Relaxed structures from a DFT study of In on Sn's site in free-standing monolayer SnO

They can include metastable forms and reference structures, such as a clean host or a free molecule. Learned potentials proposed many of the starting structures, and made any amorphous part.

A slab (InO50Sn49, charge +1), relaxed in rev-vdW-DF2:
100
Lattice="19.0771 0 0 0 19.0771 0 0 0 18" pbc="T T F"
Sn 2.11 2.179 7.684
Sn 17.184 2.248 7.683
Sn 1.871 16.838 7.673
Sn 17.123 17.054 7.723
Sn 5.628 1.803 7.846
Sn 13.294 1.971 7.835
Sn 5.634 16.997 7.832
Sn 9.389 1.73 7.911
Sn 9.39 5.606 7.868
Sn 13.176 5.591 7.87
Sn 5.813 5.813 7.875
Sn 17.191 5.822 7.888
Sn 2.085 5.996 7.89
Sn 13.224 9.414 7.893
Sn 9.607 9.609 7.853
Sn 5.886 9.717 7.881
Sn 1.756 13.124 7.898
Sn 17.026 13.131 7.91
Sn 5.779 13.374 7.862
Sn 13.408 13.406 7.889
Sn 9.716 13.529 7.864
Sn 9.562 17.232 7.906
Sn 13.481 17.313 7.851
Sn 17.011 9.392 7.952
Sn 1.942 9.57 7.954
O 2 18.992 8.463
O 17.226 0.24 8.642
O 15.345 2.143 8.826
O 0.266 2.105 8.931
O 5.69 3.777 8.922
O 2.091 4.048 8.927
O 15.185 5.638 8.929
O 9.48 7.604 8.909
O 13.296 11.411 8.942
O 3.732 13.271 8.927
O 17.127 15.175 8.881
O 3.621 16.888 8.935
O 11.367 1.81 8.982
O 9.331 3.602 9.043
O 0.131 5.9 8.99
O 5.91 7.804 8.988
O 18.995 9.454 9.017
O 3.969 9.686 9.021
O 9.72 11.611 8.967
O 7.788 13.496 8.954
O 1.677 15.036 9.005
O 13.517 15.432 9.008
O 7.539 17.113 8.966
O 19.011 17.121 8.991
O 11.589 17.331 8.972
O 5.468 18.878 8.991
O 13.531 0.145 9.077
O 7.418 1.686 9.078
O 3.744 1.911 9.098
O 17.33 3.951 9.094
O 11.215 5.54 9.067
O 4.005 5.912 9.125
O 13.149 7.422 9.062
O 15.037 9.345 9.136
O 7.8 9.722 9.106
O 18.866 13.125 9.133
O 11.606 13.53 9.14
O 9.671 15.428 9.145
O 15.46 17.3 9.07
O 13.23 3.757 9.168
O 7.593 5.684 9.2
O 17.072 7.558 9.237
O 2.053 7.788 9.245
O 11.401 9.492 9.176
O 16.96 11.23 9.15
O 5.865 11.608 9.157
O 15.21 13.303 9.2
O 5.672 15.168 9.156
In 0.105 0.08 9.349
O 1.835 11.356 9.253
O 9.46 18.992 9.269
Sn 3.599 18.94 10.035
Sn 15.455 0.193 10.081
Sn 7.5 3.702 10.246
Sn 3.896 3.91 10.209
Sn 15.249 3.856 10.196
Sn 0.177 4.001 10.172
Sn 11.288 7.515 10.238
Sn 7.713 7.717 10.236
Sn 11.495 11.503 10.241
Sn 7.817 11.618 10.232
Sn 3.697 15.097 10.199
Sn 18.937 15.101 10.196
Sn 7.67 15.284 10.24
Sn 15.322 15.307 10.231
Sn 11.491 0.027 10.265
Sn 11.273 3.688 10.253
Sn 15.079 7.468 10.276
Sn 0.02 7.666 10.307
Sn 4.027 7.806 10.283
Sn 15.083 11.318 10.295
Sn 18.935 11.274 10.327
Sn 3.884 11.494 10.272
Sn 11.598 15.43 10.253
Sn 7.454 18.926 10.267

A slab (InO50Sn49, net moment 1 μB), relaxed in rev-vdW-DF2:
100
Lattice="19.0771 0 0 0 19.0771 0 0 0 18" pbc="T T F"
Sn 1.805 1.804 7.811
Sn 5.679 1.864 7.836
Sn 17.096 1.903 7.802
Sn 9.628 1.996 7.846
Sn 13.448 2.008 7.836
Sn 5.596 5.598 7.838
Sn 1.872 5.69 7.836
Sn 9.489 5.672 7.84
Sn 13.434 5.827 7.837
Sn 17.26 5.833 7.833
Sn 9.404 9.402 7.833
Sn 5.682 9.498 7.84
Sn 13.299 9.486 7.841
Sn 2.001 9.636 7.847
Sn 17.263 9.633 7.85
Sn 13.207 13.209 7.838
Sn 9.497 13.308 7.842
Sn 17.112 13.291 7.837
Sn 2.001 13.442 7.836
Sn 5.835 13.439 7.836
Sn 16.996 16.997 7.795
Sn 1.895 17.085 7.801
Sn 13.299 17.123 7.837
Sn 5.828 17.253 7.832
Sn 9.638 17.27 7.85
O 13.402 0.041 8.921
O 7.658 1.939 8.931
O 17.19 3.876 8.917
O 11.471 5.759 8.931
O 1.948 7.671 8.934
O 15.293 9.571 8.928
O 5.771 11.481 8.935
O 0.029 13.392 8.918
O 9.582 15.304 8.929
O 18.948 16.992 8.864
O 3.867 17.176 8.915
O 16.998 18.954 8.858
O 9.675 0.14 9.043
O 3.701 1.798 8.965
O 18.951 1.831 9
O 11.587 2.043 9.019
O 1.804 3.708 8.957
O 13.484 3.961 9.015
O 7.511 5.6 8.968
O 15.387 5.877 9.006
O 5.606 7.519 8.963
O 17.308 7.769 9.032
O 11.316 9.408 8.961
O 0.138 9.677 9.035
O 9.417 11.321 8.955
O 2.042 11.588 9.028
O 15.124 13.213 8.957
O 3.962 13.483 9.005
O 13.217 15.133 8.951
O 5.879 15.385 9.014
O 7.768 17.309 9.025
O 1.828 18.942 8.993
O 5.749 0.031 9.096
O 15.3 1.965 9.105
O 5.607 3.698 9.07
O 9.569 3.844 9.111
O 3.702 5.615 9.076
O 0.042 5.76 9.096
O 9.413 7.504 9.071
O 13.376 7.67 9.116
O 7.512 9.418 9.077
O 3.855 9.581 9.108
O 13.22 11.31 9.08
O 17.2 11.481 9.119
O 11.317 13.228 9.089
O 7.683 13.385 9.115
O 17.022 15.12 9.066
O 1.954 15.288 9.107
O 15.125 17.03 9.072
O 11.49 17.213 9.118
In 18.932 18.93 9.989
Sn 7.711 0.095 10.204
Sn 11.554 0.097 10.205
Sn 3.691 3.692 10.199
Sn 7.582 3.767 10.2
Sn 19.03 3.774 10.174
Sn 11.536 3.912 10.199
Sn 15.352 3.924 10.193
Sn 7.501 7.501 10.202
Sn 3.776 7.593 10.2
Sn 11.39 7.583 10.201
Sn 0.1 7.719 10.205
Sn 15.344 7.727 10.202
Sn 11.305 11.304 10.203
Sn 7.594 11.398 10.201
Sn 15.205 11.392 10.201
Sn 0.089 11.549 10.205
Sn 3.918 11.542 10.199
Sn 15.114 15.116 10.194
Sn 11.401 15.216 10.201
Sn 19.024 15.22 10.17
Sn 3.919 15.344 10.192
Sn 7.734 15.349 10.202
Sn 3.765 19.019 10.173
Sn 15.23 19.033 10.17

A slab (InO50Sn49, charge -1), relaxed in rev-vdW-DF2:
100
Lattice="19.0771 0 0 0 19.0771 0 0 0 18" pbc="T T F"
Sn 1.726 1.729 7.735
Sn 5.62 1.848 7.706
Sn 17.149 1.839 7.713
Sn 9.64 2.007 7.696
Sn 13.509 2.024 7.7
Sn 5.569 5.571 7.7
Sn 1.877 5.668 7.701
Sn 9.475 5.65 7.696
Sn 13.45 5.841 7.693
Sn 17.282 5.834 7.698
Sn 9.379 9.373 7.689
Sn 5.699 9.502 7.694
Sn 13.273 9.47 7.695
Sn 17.271 9.649 7.696
Sn 2.028 9.664 7.693
Sn 13.176 13.189 7.695
Sn 9.503 13.314 7.697
Sn 17.095 13.3 7.7
Sn 2.01 13.476 7.697
Sn 5.87 13.466 7.693
Sn 17.024 17.021 7.689
Sn 1.818 17.106 7.709
Sn 13.335 17.131 7.703
Sn 5.804 17.266 7.701
Sn 9.661 17.304 7.7
O 15.278 9.572 8.747
O 0.026 13.381 8.745
O 18.931 16.902 8.721
O 16.941 18.944 8.707
O 13.428 0.06 8.764
O 7.653 1.942 8.754
O 1.806 3.718 8.829
O 17.195 3.926 8.804
O 7.489 5.571 8.816
O 11.466 5.759 8.768
O 15.392 5.923 8.847
O 5.604 7.511 8.798
O 1.978 7.702 8.767
O 11.275 9.375 8.812
O 9.403 11.302 8.78
O 5.813 11.494 8.774
O 15.075 13.17 8.798
O 4.007 13.493 8.844
O 13.189 15.11 8.781
O 9.603 15.328 8.756
O 3.885 17.152 8.803
O 9.701 0.17 8.896
O 3.677 1.789 8.862
O 18.942 1.86 8.939
O 11.619 2.069 8.852
O 5.582 3.682 8.937
O 13.505 3.997 8.872
O 0.065 5.797 8.948
O 9.384 7.47 8.929
O 17.325 7.803 8.89
O 0.161 9.709 8.857
O 13.174 11.274 8.939
O 2.073 11.613 8.885
O 5.922 15.393 8.87
O 7.792 17.338 8.867
O 1.835 18.914 8.909
O 5.744 0.034 8.962
O 15.317 2 9.004
O 9.571 3.839 8.974
O 3.701 5.619 8.954
O 13.36 7.677 8.988
O 7.509 9.401 8.953
O 3.887 9.606 8.955
O 17.189 11.478 8.984
O 11.29 13.212 8.968
O 7.72 13.398 8.988
O 16.977 15.067 8.968
O 1.974 15.262 9.009
O 15.098 16.999 8.985
O 11.511 17.236 8.973
Sn 7.707 0.113 10.043
Sn 11.591 0.124 10.045
Sn 7.564 3.742 10.044
Sn 11.558 3.916 10.041
Sn 3.779 7.602 10.042
Sn 0.125 7.741 10.039
Sn 15.355 7.747 10.044
Sn 15.188 11.376 10.042
Sn 0.099 11.569 10.041
Sn 3.947 11.569 10.039
Sn 11.404 15.232 10.044
Sn 19.006 15.214 10.039
Sn 7.763 15.382 10.046
Sn 15.261 19.03 10.044
Sn 3.66 3.673 10.072
Sn 19.03 3.761 10.052
Sn 15.377 3.945 10.059
Sn 7.48 7.472 10.052
Sn 11.373 7.562 10.052
Sn 11.273 11.28 10.053
Sn 7.607 11.402 10.051
Sn 15.088 15.091 10.061
Sn 3.928 15.346 10.059
Sn 3.718 18.996 10.057
In 18.934 18.922 10.311

A slab (InO50Sn49, charge -2, net moment 1 μB), relaxed in r2SCAN+rVV10:
100
Lattice="18.7767 0 0 0 18.7767 0 0 0 18" pbc="T T F"
Sn 5.392 5.389 7.487
Sn 1.632 1.63 7.736
Sn 5.543 1.803 7.7
Sn 16.835 1.774 7.731
Sn 9.487 2.007 7.688
Sn 13.283 1.98 7.708
Sn 1.807 5.54 7.699
Sn 9.305 5.618 7.657
Sn 5.615 9.309 7.654
Sn 2.007 9.485 7.689
Sn 17.024 9.492 7.735
Sn 16.83 13.079 7.727
Sn 1.98 13.289 7.71
Sn 16.706 16.704 7.697
Sn 1.774 16.838 7.735
Sn 13.08 16.826 7.724
Sn 9.493 17.018 7.733
Sn 16.994 5.735 7.758
Sn 13.253 5.78 7.762
Sn 9.146 9.146 7.824
Sn 13.057 9.325 7.77
Sn 12.915 12.911 7.768
Sn 9.323 13.054 7.772
Sn 5.779 13.255 7.767
Sn 5.738 16.991 7.761
O 7.331 5.227 8.325
O 5.213 7.334 8.305
O 18.589 16.624 8.703
O 16.616 18.592 8.693
O 13.197 0.03 8.752
O 3.571 1.688 8.779
O 7.567 1.953 8.756
O 11.434 2.018 8.846
O 1.69 3.568 8.779
O 16.906 3.832 8.822
O 1.955 7.561 8.755
O 15.076 9.456 8.778
O 2.017 11.436 8.844
O 14.823 12.932 8.808
O 0.031 13.2 8.757
O 12.934 14.819 8.807
O 9.457 15.072 8.78
O 3.833 16.906 8.824
O 9.543 0.167 8.877
O 5.417 3.552 8.934
O 9.503 3.841 8.895
O 13.306 3.901 8.862
O 3.56 5.41 8.93
O 11.382 5.716 8.85
O 15.153 5.818 8.944
O 17.061 7.675 8.919
O 11.061 9.184 8.861
O 0.172 9.539 8.883
O 3.839 9.505 8.896
O 9.182 11.057 8.865
O 5.713 11.386 8.855
O 3.898 13.31 8.865
O 7.678 17.057 8.921
O 5.686 0.051 8.983
O 18.573 1.745 8.965
O 15.059 1.928 9.02
O 0.052 5.682 8.98
O 13.207 7.613 9.049
O 12.948 11.062 9.048
O 16.953 11.312 9.001
O 11.064 12.943 9.047
O 16.683 14.811 8.991
O 1.926 15.064 9.025
O 5.82 15.152 8.95
O 14.811 16.681 8.99
O 11.315 16.948 9
O 1.748 18.573 8.971
O 9.205 7.264 9.1
O 7.257 9.201 9.099
O 7.613 13.205 9.053
Sn 7.397 3.837 9.893
Sn 3.841 7.395 9.888
Sn 11.39 0.129 10.032
Sn 7.611 0.168 10.045
Sn 3.557 3.553 10.023
Sn 18.71 3.648 10.048
Sn 11.366 3.867 10.022
Sn 0.171 7.605 10.045
Sn 0.134 11.391 10.034
Sn 3.863 11.367 10.023
Sn 18.692 14.984 10.044
Sn 14.981 18.692 10.039
Sn 15.115 3.849 10.076
Sn 11.213 7.431 10.136
Sn 15.144 7.65 10.088
Sn 11.037 11.034 10.126
Sn 7.428 11.21 10.139
Sn 14.974 11.193 10.072
Sn 14.815 14.815 10.065
Sn 11.195 14.97 10.071
Sn 3.849 15.118 10.081
Sn 7.653 15.142 10.091
Sn 3.651 18.709 10.05
In 18.572 18.573 10.284
Sn 7.615 7.613 10.513

A slab (InO50Sn49, charge -2, net moment 1 μB), relaxed in rev-vdW-DF2:
100
Lattice="19.0771 0 0 0 19.0771 0 0 0 18" pbc="T T F"
Sn 5.724 9.342 7.581
Sn 13.423 5.747 7.734
Sn 17.04 5.717 7.732
Sn 1.942 9.459 7.747
Sn 9.476 9.458 7.73
Sn 13.353 9.77 7.692
Sn 17.14 9.762 7.693
Sn 13.433 1.748 7.804
Sn 17.124 1.741 7.827
Sn 9.611 1.985 7.825
Sn 5.679 2.21 7.839
Sn 1.732 5.722 7.823
Sn 9.715 5.726 7.824
Sn 2.144 13.318 7.786
Sn 5.729 13.258 7.797
Sn 9.289 13.296 7.774
Sn 13.211 13.447 7.759
Sn 17.285 13.47 7.763
Sn 13.276 17.039 7.802
Sn 17.294 17.068 7.82
Sn 2.032 17.267 7.821
Sn 5.686 17.335 7.831
Sn 9.375 17.273 7.797
Sn 1.799 1.996 7.852
Sn 5.727 5.933 8.01
O 13.422 7.816 8.745
O 17.049 7.8 8.741
O 13.456 3.753 8.805
O 16.974 3.765 8.844
O 11.481 9.697 8.837
O 19.005 9.687 8.847
O 5.738 11.252 8.844
O 15.228 13.487 8.75
O 9.293 15.298 8.844
O 2.02 0.105 8.935
O 5.693 0.266 8.939
O 7.68 2.114 8.93
O 1.638 7.638 8.916
O 9.797 7.647 8.898
O 3.894 9.245 8.909
O 7.553 9.234 8.919
O 15.243 9.813 8.894
O 2.073 11.326 8.935
O 9.348 11.318 8.916
O 11.166 13.349 8.897
O 0.235 13.358 8.872
O 2.174 15.253 8.903
O 5.735 15.313 8.866
O 15.236 16.933 8.867
O 0.159 17.039 8.904
O 11.263 17.144 8.938
O 9.494 0.111 9.01
O 11.582 1.824 8.995
O 18.951 1.946 8.977
O 3.752 2.167 8.982
O 9.763 3.825 9.034
O 11.673 5.746 9.043
O 18.81 5.738 8.99
O 3.618 5.797 8.951
O 7.877 5.763 8.99
O 15.217 5.807 9.015
O 13.279 11.658 8.993
O 17.202 11.664 8.978
O 13.349 18.864 8.989
O 17.095 18.889 8.96
O 15.223 1.736 9.106
O 1.718 3.901 9.096
O 3.957 13.252 9.102
O 7.518 13.274 9.119
O 13.145 15.203 9.077
O 17.295 15.189 9.126
O 3.916 17.291 9.122
O 7.528 17.342 9.064
O 5.735 3.968 9.211
O 5.739 7.051 9.866
Sn 18.884 7.725 10.044
Sn 15.243 7.806 10.013
Sn 11.638 3.791 10.14
Sn 15.229 3.767 10.116
Sn 18.87 3.799 10.149
Sn 11.604 7.756 10.055
Sn 3.93 11.239 10.117
Sn 7.516 11.23 10.123
Sn 0.1 11.497 10.074
Sn 11.312 11.483 10.082
Sn 15.249 11.656 10.076
Sn 11.196 15.243 10.104
Sn 15.262 15.195 10.127
Sn 0.226 15.251 10.122
Sn 7.517 15.3 10.139
Sn 3.806 0.201 10.163
Sn 7.564 0.207 10.15
Sn 7.713 3.92 10.205
Sn 3.714 3.959 10.224
Sn 3.937 15.285 10.165
Sn 15.282 18.859 10.153
Sn 11.428 19.02 10.151
Sn 3.708 7.55 10.302
Sn 7.756 7.545 10.313
In 0.032 19.041 10.419
